Relaxed structures from a DFT study of interstitial H near the interface of amorphous Al2O3 on amorphous InGa3Zn2O8

They can include metastable forms and reference structures, such as a clean host or a free molecule. Learned potentials proposed many of the starting structures, and made any amorphous part.

A periodic cell (Al52Ga30HIn10O158Zn20, charge -1), relaxed in r2SCAN:
271
Lattice="11 0 0 0 11 0 0 0 25.3497" pbc="T T T"
O 7.843 9.36 0.241
Ga 8.344 3.894 0.25
O 0.251 9.893 0.286
In 2.488 3.902 0.448
Zn 7.533 0.308 0.723
Zn 3.563 0.676 0.684
O 5.637 7.205 0.837
Ga 9.56 9.074 0.938
Ga 5.521 5.235 0.968
Ga 3.376 7.34 1.024
O 5.756 3.174 1.227
O 3.663 5.477 1.16
O 8.923 5.45 1.195
In 10.949 6.173 1.243
O 1.469 7.718 1.203
O 8.959 2.81 1.633
O 2.955 2.285 1.688
Zn 10.906 2.852 1.707
O 3.26 10.099 1.731
O 0.332 0.966 1.767
Zn 1.408 9.715 1.903
O 6.258 0.334 2.201
O 8.96 10.536 2.151
O 0.77 4.454 2.328
O 9.848 7.782 2.338
Ga 6.023 2.079 2.634
O 5.987 5.481 2.812
Zn 8.289 6.392 2.808
O 3.883 7.819 2.788
Ga 10.262 0.363 3.172
O 7.25 7.978 3.178
Zn 8.677 3.664 3.297
Ga 5.594 7.276 3.271
Ga 2.806 2.005 3.47
Ga 3.818 9.848 3.454
In 7.27 9.999 3.497
O 0.36 9.821 3.609
O 4.632 2.523 3.881
Zn 4.766 4.56 3.93
O 0.952 6.71 3.886
O 7.263 2.436 3.96
Ga 10.705 8.057 3.966
O 2.836 0.334 4.132
Ga 1.253 4.804 4.084
O 9.999 1.853 4.285
O 8.712 5.219 4.335
Zn 2.798 7.123 4.372
O 5.389 9.773 4.398
O 1.732 2.935 4.588
O 3.092 5.186 4.686
O 8.663 10.672 4.937
O 5.098 7.216 5.127
O 2.927 8.917 5.058
Zn 1.578 10.348 5.142
Ga 8.306 1.512 5.227
Ga 5.488 2.433 5.576
O 5.902 4.245 5.638
O 10.029 7.985 5.641
O 0.517 4.691 5.835
Zn 10.709 2.894 5.873
Ga 4.61 8.854 5.975
O 6.651 1.125 6.125
In 7.81 4.97 6.249
Zn 4.808 5.865 6.401
O 8.763 2.844 6.515
In 2.439 3.857 6.541
Zn 10.751 6.324 6.608
O 4.042 2.427 6.742
In 9.135 9.566 6.708
O 0.528 10.288 6.699
O 4.542 10.447 6.997
O 7.096 9.157 7.205
O 0.961 2.448 7.449
O 1.372 7.043 7.445
Ga 6.317 10.801 7.419
O 9.209 5.711 7.507
O 6.317 6.027 7.633
O 3.655 5.09 7.741
Zn 1.488 0.566 7.795
O 4.222 8.05 7.793
Ga 0.865 8.725 7.765
O 8.858 0.239 8.106
Ga 4.447 1.921 8.458
In 8.054 2.217 8.507
O 10.128 8.799 8.459
O 6.134 1.178 8.71
Zn 2.905 6.704 8.715
Ga 3.864 9.79 8.68
In 6.194 7.824 8.782
O 3.159 0.732 8.899
Ga 5.448 4.835 8.927
O 2.023 9.552 8.879
O 7.133 4.01 9.037
Ga 0.388 2.752 9.225
Zn 8.782 5.143 9.287
O 9.667 3.23 9.545
O 5.516 9.723 9.608
O 0.268 0.88 9.708
O 4.516 3.301 9.661
O 1.647 3.971 9.801
Ga 9.599 10.959 9.816
Ga 9.524 7.911 9.938
O 4.862 6.302 9.95
O 7.806 7.298 9.963
Zn 1.928 0.046 10.382
O 10.093 6.237 10.381
Zn 6.309 0.255 10.582
O 8.219 1.029 10.574
O 2.122 6.954 10.61
Ga 3.1 3.351 10.829
O 9.832 9.49 10.981
In 0.783 5.414 11.182
O 3.027 9.794 11.306
O 2.467 1.745 11.484
In 9.192 2.611 11.701
Zn 7.877 6.32 11.759
Ga 4.463 6.37 11.764
Ga 2.213 8.295 11.918
O 0.059 3.542 12.026
O 3.556 4.679 12.041
O 5.325 1.047 12.053
O 8.222 4.463 12.117
O 6.105 6.931 12.372
Zn 3.697 0.164 12.524
O 10.312 1.07 12.806
Ga 1.084 1.56 12.768
O 8.519 7.882 12.921
Ga 9.875 9.143 12.851
O 3.518 7.467 12.973
O 0.647 8.354 13.016
O 0.702 5.686 13.275
Ga 6.216 1.884 13.399
O 1.976 0.056 13.465
Ga 6.76 8.255 13.532
O 8.061 2.121 13.612
O 6.023 3.697 13.634
O 6.59 10.059 13.744
Al 0.229 4.084 13.795
Zn 4.145 4.145 13.777
Al 7.881 4.114 13.832
O 1.473 2.825 13.989
Al 0.704 7.078 14.308
O 9.725 10.053 14.435
O 9.617 4.053 14.507
Ga 9.456 0.972 14.623
O 7.549 5.646 14.748
Al 3.786 7.502 14.82
O 4.247 5.706 15.034
O 5.771 7.629 15.048
O 5.554 1.374 15.102
O 3.38 9.306 15.068
Al 2.026 10.482 15.108
O 2.123 6.816 15.269
Al 6.513 10.845 15.297
O 10.331 7.288 15.37
O 3.345 3.442 15.526
Al 5.952 5.783 15.629
O 10.699 1.905 15.809
Al 1.56 2.503 15.78
O 0.868 4.303 15.836
Al 8.738 6.507 15.823
O 8.084 0.355 15.939
Al 2.58 5.144 15.858
Al 9.956 9.027 15.949
O 2.387 0.946 16.015
O 0.707 9.675 16.018
O 8.279 8.274 16.07
Al 4.854 2.704 16.163
Al 9.97 3.615 16.286
O 5.92 4.119 16.425
O 5.742 9.807 16.464
O 8.377 2.811 16.59
Al 6.61 8.252 16.724
Al 4.084 9.378 16.711
O 9.046 5.151 16.948
O 4.082 7.666 17.005
O 6.751 6.464 17.11
Al 7.391 4.016 17.44
Al 7.942 1.313 17.489
O 4.41 1.944 17.646
O 2.646 5.311 17.607
O 1.655 2.575 17.747
Al 1.197 9.65 17.748
O 2.955 10.207 17.663
Al 2.796 1.047 17.906
Al 2.919 6.991 18.14
O 10.248 9.165 18.084
H 6.861 2.61 18.192
O 10.443 3.494 18.164
O 1.461 7.984 18.216
O 6.584 0.449 18.313
Al 1.28 4.337 18.354
O 9.393 0.885 18.485
Al 0 1.817 18.5
O 6.899 8.526 18.465
O 0.965 0.228 18.567
O 0.227 5.756 18.618
Al 9.542 5.091 18.883
Al 7.305 6.793 18.855
Al 10.813 7.476 18.925
O 9.066 6.891 19.017
O 7.581 4.796 19.055
Al 5.313 1.579 19.166
Al 9.502 10.299 19.326
Al 6.457 10.016 19.387
O 3.504 0.969 19.656
O 4.803 9.348 19.707
O 3.512 6.807 19.776
O 1.971 4.236 20.079
O 6.032 6.444 20.074
O 0.555 1.911 20.223
O 5.965 2.947 20.25
O 8.035 10.045 20.248
Al 1.063 0.166 20.459
Al 6.232 4.721 20.538
O 5.809 0.484 20.643
O 9.832 4.74 20.638
O 2.203 9.771 20.612
O 0.235 7.565 20.655
Al 4.975 7.821 20.654
Al 3.887 10.533 20.667
Al 2.994 5.509 20.832
O 10.507 10.354 20.756
Al 1.364 3.032 21.251
Al 6.615 1.841 21.525
O 4.423 4.671 21.468
Al 0.062 5.891 21.466
Al 1.798 8.168 21.525
O 6.31 8.547 21.683
O 1.807 6.247 21.904
O 3.649 8.13 21.915
Al 7.668 9.555 21.907
O 8.31 2.347 22.006
Al 8.972 4.226 22.146
O 7.266 4.894 22.051
O 1.072 0.423 22.267
O 2.747 2.464 22.276
O 0.395 3.921 22.389
O 3.99 10.932 22.501
Al 10.694 10.189 22.573
Al 4.191 3.41 22.688
O 9.84 6.056 22.742
O 9.17 9.063 22.729
O 7.169 0.08 22.892
O 5.68 2.466 22.903
Al 2.546 0.826 23.045
O 0.886 8.843 23.039
Al 8.494 1.339 23.478
Al 6.649 5.761 23.474
Al 4.27 7.907 23.514
O 5.082 6.399 23.581
Al 9.305 7.479 23.553
Al 5.44 10.793 23.557
O 10.009 0.476 23.884
O 9.292 3.813 23.974
Al 0.061 3.959 24.078
O 7.649 7.104 24.078
O 5.423 9.14 24.198
O 4.071 3.489 24.456
O 2.125 0.552 24.702
O 2.93 8.022 24.661
Al 5.731 2.592 24.797
Al 1.1 8.394 24.784
O 5.153 0.857 24.934
O 7.569 1.909 24.893
O 6.677 4.574 24.862
O 0.95 5.162 24.997
O 10.322 7.694 24.995
O 0.525 2.594 25.104
Al 6.628 8.179 25.095
Al 0.414 0.749 25.233

A periodic cell (Al52Ga30HIn10O158Zn20, charge -1), relaxed in r2SCAN:
271
Lattice="11 0 0 0 11 0 0 0 25.3497" pbc="T T T"
Ga 8.424 3.934 0.149
In 2.51 3.861 0.271
O 7.865 9.322 0.295
O 0.354 9.96 0.339
Zn 7.461 0.244 0.746
Zn 3.623 0.743 0.68
O 5.878 7.106 0.937
Ga 5.569 5.156 0.951
Ga 3.293 7.25 1.03
Ga 9.609 9.134 0.979
O 3.704 5.431 1.082
O 8.946 5.509 1.125
O 5.748 3.127 1.171
In 10.962 6.222 1.289
O 1.48 7.757 1.263
O 8.97 2.874 1.568
Zn 10.923 2.975 1.581
O 0.347 1.091 1.717
O 2.953 2.353 1.66
O 3.318 10.185 1.753
Zn 1.483 9.767 1.931
O 6.228 0.324 2.237
O 8.977 10.579 2.168
O 0.651 4.532 2.416
O 9.868 7.829 2.394
Ga 6.028 2.095 2.618
O 3.929 7.816 2.7
O 6.003 5.392 2.814
Zn 8.338 6.423 2.778
Ga 10.306 0.456 3.104
Ga 5.644 7.23 3.086
Zn 8.68 3.696 3.237
O 7.283 7.96 3.293
Ga 2.784 2.073 3.439
Ga 3.876 9.952 3.466
In 7.294 9.989 3.511
O 0.377 9.904 3.6
O 4.63 2.546 3.864
O 7.277 2.461 3.928
Zn 4.744 4.582 3.94
O 1.003 6.783 3.953
Ga 10.754 8.127 3.993
O 2.853 0.414 4.139
Ga 1.226 4.867 4.117
O 9.992 1.869 4.277
O 8.739 5.233 4.309
Zn 2.889 7.151 4.315
O 5.42 9.841 4.442
O 1.708 2.967 4.593
O 3.081 5.191 4.702
O 5.045 7.216 5.037
O 2.95 8.971 4.99
O 8.619 10.696 4.983
Zn 1.602 10.395 5.124
Ga 8.303 1.543 5.204
Ga 5.456 2.457 5.564
O 5.893 4.256 5.654
O 10.084 8.049 5.676
Zn 10.721 2.913 5.831
O 0.51 4.72 5.869
Ga 4.615 8.851 5.932
O 6.647 1.192 6.141
In 7.816 4.985 6.2
Zn 4.817 5.913 6.377
O 8.767 2.875 6.499
In 2.442 3.885 6.528
Zn 10.745 6.353 6.616
O 4.017 2.425 6.742
In 9.121 9.594 6.716
O 0.588 10.32 6.711
O 4.52 10.446 6.991
O 7.087 9.182 7.228
O 0.953 2.471 7.445
Ga 6.293 10.824 7.36
O 9.174 5.765 7.491
O 1.348 7.056 7.494
O 6.317 6.042 7.624
Zn 1.541 0.623 7.736
O 3.672 5.102 7.734
O 4.224 8.043 7.75
Ga 0.867 8.755 7.764
O 8.864 0.272 8.096
Ga 4.434 1.917 8.453
In 8.023 2.225 8.466
O 10.129 8.858 8.48
O 6.111 1.154 8.708
Zn 2.898 6.711 8.705
Ga 3.861 9.771 8.661
In 6.183 7.831 8.77
O 3.137 0.732 8.895
Ga 5.42 4.841 8.892
O 2.042 9.496 8.927
O 7.104 4.007 9.044
Ga 0.355 2.741 9.207
Zn 8.757 5.144 9.249
O 9.636 3.233 9.534
O 5.465 9.686 9.649
O 0.241 0.888 9.738
O 4.492 3.299 9.656
O 1.607 3.955 9.82
Ga 9.581 10.953 9.803
O 4.848 6.304 9.941
Ga 9.517 7.906 9.916
O 7.792 7.311 9.969
Zn 1.897 0.026 10.352
O 10.081 6.232 10.366
Zn 6.28 0.236 10.565
O 8.189 1.014 10.572
O 2.138 6.913 10.641
Ga 3.077 3.342 10.818
O 9.789 9.481 10.986
In 0.752 5.391 11.192
O 2.987 9.812 11.335
O 2.444 1.748 11.506
In 9.142 2.608 11.664
Zn 7.822 6.32 11.729
Ga 4.404 6.374 11.74
Ga 2.191 8.298 11.896
O 5.292 1.035 12.048
O 3.521 4.671 12.038
O 10.996 3.526 12.058
O 8.191 4.471 12.122
O 6.055 6.924 12.38
Zn 3.643 0.189 12.527
O 10.264 1.065 12.801
Ga 1.039 1.561 12.756
Ga 9.839 9.117 12.834
O 3.483 7.472 12.978
O 8.485 7.851 12.954
O 0.619 8.336 12.984
O 0.652 5.647 13.292
Ga 6.166 1.879 13.389
O 1.923 0.061 13.485
Ga 6.718 8.257 13.515
O 8.01 2.121 13.605
O 5.974 3.692 13.648
Al 0.141 4.062 13.837
Zn 4.092 4.134 13.769
Al 7.819 4.1 13.813
O 6.572 10.056 13.764
O 1.36 2.786 14.038
Al 0.704 7.071 14.266
O 9.714 10.038 14.42
Ga 9.437 0.961 14.568
O 9.523 4.016 14.575
O 7.49 5.622 14.763
Al 3.741 7.508 14.81
O 4.197 5.709 15.011
O 5.516 1.381 15.105
O 5.76 7.63 15.066
O 3.358 9.313 15.069
Al 1.984 10.474 15.119
O 2.089 6.822 15.268
O 10.328 7.296 15.306
Al 6.485 10.867 15.302
O 3.3 3.436 15.517
Al 5.877 5.803 15.606
Al 8.764 6.512 15.713
Al 1.484 2.505 15.817
O 8.083 0.387 15.899
O 10.553 1.917 15.878
O 0.819 4.301 15.864
Al 2.527 5.141 15.852
Al 9.957 9.008 15.914
O 2.291 0.936 16.043
O 0.676 9.657 16.046
O 8.28 8.246 16.07
Al 4.806 2.703 16.176
Al 9.861 3.596 16.383
O 5.851 4.135 16.47
O 5.742 9.823 16.483
Al 6.606 8.245 16.72
Al 4.079 9.376 16.701
O 8.162 2.886 16.949
O 9.045 5.206 16.897
O 4.091 7.662 16.991
O 6.736 6.41 17.137
Al 7.384 4.438 17.342
Al 8.054 1.224 17.473
O 4.344 1.898 17.634
O 2.632 5.319 17.595
O 2.936 10.171 17.66
O 1.609 2.577 17.764
Al 1.17 9.615 17.786
Al 2.734 1.001 17.909
Al 2.94 6.988 18.143
O 10.383 3.487 18.228
O 1.463 7.942 18.231
O 10.282 9.13 18.162
O 6.611 0.632 18.284
Al 1.293 4.341 18.375
O 6.923 8.583 18.44
O 9.439 0.815 18.507
O 0.988 0.229 18.588
Al 10.999 1.821 18.56
O 0.209 5.713 18.692
Al 7.339 6.871 18.9
O 7.596 4.851 19.041
Al 10.839 7.44 19.007
Al 9.537 5.064 19.051
O 9.085 6.884 19.096
Al 5.163 1.569 19.209
Al 6.5 10.136 19.397
Al 9.537 10.247 19.392
O 3.478 0.88 19.678
O 3.565 6.832 19.761
O 4.884 9.392 19.752
O 5.723 3.048 20.008
O 2.066 4.229 20.046
O 6.047 6.468 20.043
O 0.59 1.925 20.26
O 8.054 9.991 20.274
Al 1.09 0.165 20.489
H 7.915 3.144 20.477
Al 6.224 4.733 20.48
O 5.96 0.59 20.604
O 2.172 9.703 20.595
O 0.257 7.503 20.728
Al 5.024 7.828 20.675
Al 3.821 10.427 20.705
O 9.831 4.757 20.816
Al 3.066 5.518 20.812
O 10.54 10.362 20.8
Al 1.489 3.031 21.245
Al 6.797 2.046 21.281
O 4.486 4.729 21.482
Al 0.186 5.806 21.599
Al 1.821 8.13 21.574
O 6.357 8.441 21.728
Al 8.746 3.813 21.936
O 1.944 6.281 21.903
O 3.708 8.172 21.932
Al 7.723 9.432 21.942
O 7.238 4.873 22.017
O 8.433 2.002 22.16
O 2.886 2.407 22.18
O 1.154 0.407 22.279
O 0.681 4.037 22.379
O 4.041 10.881 22.482
Al 4.309 3.378 22.604
Al 10.758 10.164 22.611
O 9.268 8.975 22.702
O 5.835 2.496 22.768
Al 2.633 0.838 23.043
O 7.221 10.791 23.049
O 10.333 6.096 23.097
O 0.957 8.853 23.083
Al 6.705 5.734 23.462
Al 4.291 7.869 23.548
Al 8.462 1.032 23.582
Al 9.434 7.455 23.622
Al 5.484 10.696 23.556
O 5.152 6.396 23.683
O 9.257 3.886 23.81
O 10.077 0.362 23.937
Al 10.996 4.303 23.953
O 7.747 7.065 24.037
O 5.425 9.072 24.276
O 4.148 3.438 24.362
O 2.177 0.68 24.701
Al 5.822 2.563 24.718
O 2.937 7.981 24.685
O 6.718 4.511 24.821
Al 1.128 8.436 24.836
O 5.17 0.848 24.857
O 7.596 1.807 24.91
O 0.49 2.742 24.991
O 1.014 5.251 25.071
O 10.347 7.803 25.096
Al 6.7 8.108 25.093
Al 0.453 0.846 25.202

A periodic cell (Al52Ga30HIn10O158Zn20, charge -1), relaxed in r2SCAN:
271
Lattice="11 0 0 0 11 0 0 0 25.3497" pbc="T T T"
Ga 8.333 3.821 0.221
O 7.792 9.345 0.236
O 0.245 9.9 0.277
Zn 7.105 0.204 0.438
In 2.487 3.841 0.434
Zn 3.695 0.606 0.606
O 5.819 7.082 0.944
Ga 5.545 5.161 0.971
Ga 9.52 9.098 0.961
O 3.668 5.429 1.133
Ga 3.171 7.234 1.098
O 5.748 3.119 1.169
O 8.871 5.419 1.152
In 10.875 6.134 1.231
O 1.355 7.713 1.271
O 3.013 2.222 1.647
O 9.003 2.802 1.63
Zn 10.927 2.838 1.727
O 3.27 10.093 1.713
O 0.365 0.951 1.772
Zn 1.409 9.808 1.899
O 6.194 0.307 2.158
O 8.977 10.48 2.183
O 0.774 4.454 2.323
O 9.815 7.749 2.342
Ga 6.021 2.058 2.607
O 3.87 7.779 2.742
O 5.99 5.378 2.827
Zn 8.276 6.378 2.791
Ga 5.604 7.213 3.125
Ga 10.259 0.342 3.165
O 7.247 7.947 3.24
Zn 8.661 3.655 3.271
Ga 2.813 1.984 3.43
Ga 3.836 9.851 3.433
In 7.276 9.986 3.432
O 0.373 9.809 3.607
O 7.269 2.398 3.925
O 4.64 2.499 3.869
O 0.983 6.701 3.919
Ga 10.726 8.04 3.937
Zn 4.76 4.533 3.961
O 2.841 0.325 4.112
Ga 1.257 4.797 4.077
O 10.011 1.822 4.283
O 8.726 5.202 4.314
Zn 2.84 7.107 4.392
O 5.404 9.8 4.38
O 1.738 2.92 4.55
O 3.092 5.157 4.701
O 8.633 10.657 4.931
O 5.069 7.195 5.047
O 2.951 8.917 5.028
Zn 1.594 10.333 5.125
Ga 8.311 1.496 5.206
Ga 5.478 2.408 5.566
O 10.063 7.981 5.625
O 5.91 4.212 5.654
Zn 10.72 2.877 5.846
O 0.525 4.67 5.827
Ga 4.645 8.842 5.924
O 6.665 1.139 6.14
In 7.824 4.957 6.22
Zn 4.832 5.885 6.376
O 8.772 2.84 6.489
In 2.455 3.848 6.516
Zn 10.767 6.315 6.581
O 4.032 2.393 6.733
In 9.13 9.543 6.671
O 0.571 10.287 6.699
O 4.552 10.43 6.978
O 7.097 9.141 7.198
O 0.973 2.449 7.434
O 1.38 7.029 7.447
Ga 6.325 10.789 7.392
O 9.219 5.707 7.483
O 6.339 6.016 7.609
O 3.686 5.075 7.718
O 4.245 8.027 7.746
Ga 0.884 8.72 7.749
Zn 1.517 0.582 7.759
O 8.862 0.231 8.066
Ga 4.446 1.895 8.449
O 10.137 8.803 8.425
In 8.042 2.201 8.46
Ga 3.873 9.758 8.644
O 6.13 1.146 8.706
Zn 2.922 6.692 8.687
In 6.203 7.807 8.763
O 3.154 0.708 8.891
Ga 5.445 4.816 8.883
O 2.05 9.49 8.903
O 7.131 3.99 9.033
Ga 0.389 2.746 9.203
Zn 8.784 5.133 9.255
O 9.659 3.21 9.512
O 4.516 3.283 9.645
O 5.496 9.682 9.617
O 0.274 0.875 9.687
O 1.647 3.962 9.796
Ga 9.611 10.94 9.766
O 4.863 6.287 9.912
O 7.828 7.276 9.93
Ga 9.545 7.889 9.89
O 10.124 6.224 10.344
Zn 1.917 0.025 10.362
O 8.221 0.99 10.546
Zn 6.298 0.225 10.568
O 2.159 6.932 10.624
Ga 3.107 3.348 10.814
O 9.879 9.473 10.932
In 0.8 5.412 11.179
O 2.994 9.81 11.342
O 2.468 1.759 11.507
In 9.166 2.593 11.636
Zn 7.879 6.324 11.735
Ga 4.451 6.379 11.718
Ga 2.212 8.289 11.919
O 5.306 1.065 12.016
O 0.04 3.527 11.985
O 3.547 4.685 12.025
O 8.287 4.48 12.107
O 6.102 6.945 12.318
Zn 3.68 0.186 12.527
O 10.32 1.103 12.774
Ga 1.097 1.585 12.787
Ga 9.902 9.114 12.784
O 8.512 7.907 12.864
O 3.535 7.474 12.952
O 0.651 8.304 13.02
Ga 6.207 1.92 13.338
O 0.626 5.647 13.296
O 1.958 0.082 13.495
Ga 6.755 8.284 13.464
O 8.053 2.123 13.562
O 6.043 3.736 13.576
Al 0.107 4.048 13.721
O 6.598 10.093 13.676
Al 7.879 4.143 13.803
Zn 4.166 4.179 13.756
O 1.356 2.853 14.064
Al 0.69 7.032 14.331
O 9.814 10.063 14.345
Ga 9.481 0.968 14.537
O 9.578 3.966 14.584
O 7.588 5.698 14.668
Al 3.806 7.521 14.777
O 4.297 5.739 15.018
O 5.776 7.701 14.992
O 5.578 1.418 15.053
O 3.364 9.314 15.063
Al 2.007 10.489 15.133
O 2.151 6.808 15.241
Al 6.524 10.891 15.22
O 10.306 7.269 15.381
O 3.407 3.451 15.483
Al 6.008 5.821 15.576
O 8.127 0.352 15.848
Al 1.561 2.539 15.835
Al 9.993 9.03 15.829
O 10.598 1.889 15.867
Al 2.669 5.165 15.883
Al 8.648 6.563 15.915
O 2.38 0.96 16.017
O 8.32 8.428 16.043
Al 4.93 2.756 16.143
O 1.011 4.311 16.087
O 0.696 9.677 16.081
Al 9.798 3.512 16.379
O 5.997 4.162 16.407
O 5.759 9.901 16.434
Al 6.644 8.342 16.672
Al 4.111 9.405 16.678
O 8.149 2.788 16.91
O 8.998 5.108 16.943
O 6.954 6.584 16.931
O 4.181 7.705 17.014
Al 8.095 1.144 17.442
O 4.486 1.985 17.633
Al 7.38 4.286 17.614
O 2.782 5.358 17.633
O 2.988 10.211 17.662
O 1.721 2.523 17.783
Al 1.219 9.604 17.823
Al 2.853 1.05 17.886
O 10.515 3.436 18.125
Al 1.304 4.365 18.157
Al 3.049 7.025 18.182
O 10.312 9.072 18.237
O 6.659 0.622 18.318
O 1.544 7.945 18.279
O 6.838 8.6 18.43
O 9.475 0.772 18.487
Al 0.07 1.783 18.521
O 0.219 5.745 18.538
O 0.996 0.191 18.625
Al 9.631 4.969 18.907
O 6.504 5.206 18.881
H 8.332 3.932 19.009
Al 7.19 6.906 18.985
Al 10.806 7.415 18.96
O 8.972 6.734 19.051
Al 5.288 1.641 19.22
Al 6.463 10.134 19.383
Al 9.545 10.219 19.389
O 3.554 0.988 19.636
O 3.672 6.853 19.821
O 4.844 9.417 19.786
O 1.973 4.292 20.007
O 6.047 3.011 20.162
O 8.029 9.945 20.241
O 0.566 1.915 20.255
Al 1.033 0.169 20.508
O 5.908 0.563 20.624
Al 6.068 4.883 20.567
O 6.258 6.837 20.588
O 2.176 9.762 20.609
O 9.915 4.717 20.683
O 0.209 7.519 20.691
Al 3.823 10.556 20.669
Al 2.992 5.548 20.775
O 10.477 10.383 20.845
Al 4.969 7.992 20.861
Al 1.405 3.091 21.193
O 4.407 4.696 21.436
Al 6.684 1.94 21.484
Al 0.109 5.845 21.546
Al 1.765 8.178 21.57
O 1.861 6.291 21.896
O 8.373 2.405 21.954
O 7.239 4.879 22.031
O 3.61 8.201 22.035
Al 7.735 9.707 21.962
Al 8.931 4.235 22.115
O 6.095 9.134 22.055
O 2.777 2.461 22.198
O 1.105 0.409 22.301
O 0.561 4.014 22.407
O 3.989 10.961 22.45
Al 10.705 10.216 22.648
Al 4.191 3.417 22.657
O 5.715 2.553 22.835
O 9.841 6.028 22.791
O 9.178 9.074 22.759
O 7.312 0.199 22.915
Al 2.582 0.858 23.046
O 0.863 8.836 23.073
Al 5.517 10.513 23.315
Al 8.579 1.471 23.487
Al 6.626 5.745 23.457
O 5.053 6.381 23.599
Al 9.279 7.475 23.551
Al 4.18 7.855 23.643
O 10.057 0.531 23.901
O 9.333 3.717 23.927
O 7.605 7.12 24.007
Al 0.093 3.97 24.065
O 4.054 3.407 24.422
O 5.282 9.074 24.416
O 2.176 0.567 24.705
Al 5.755 2.559 24.71
O 2.814 7.903 24.726
O 5.295 0.734 24.786
O 6.676 4.553 24.824
Al 1.025 8.377 24.824
O 7.58 1.986 24.876
O 0.948 5.176 25.013
O 10.261 7.703 25.012
O 0.582 2.61 25.105
Al 6.605 8.118 25.126
Al 0.456 0.761 25.236
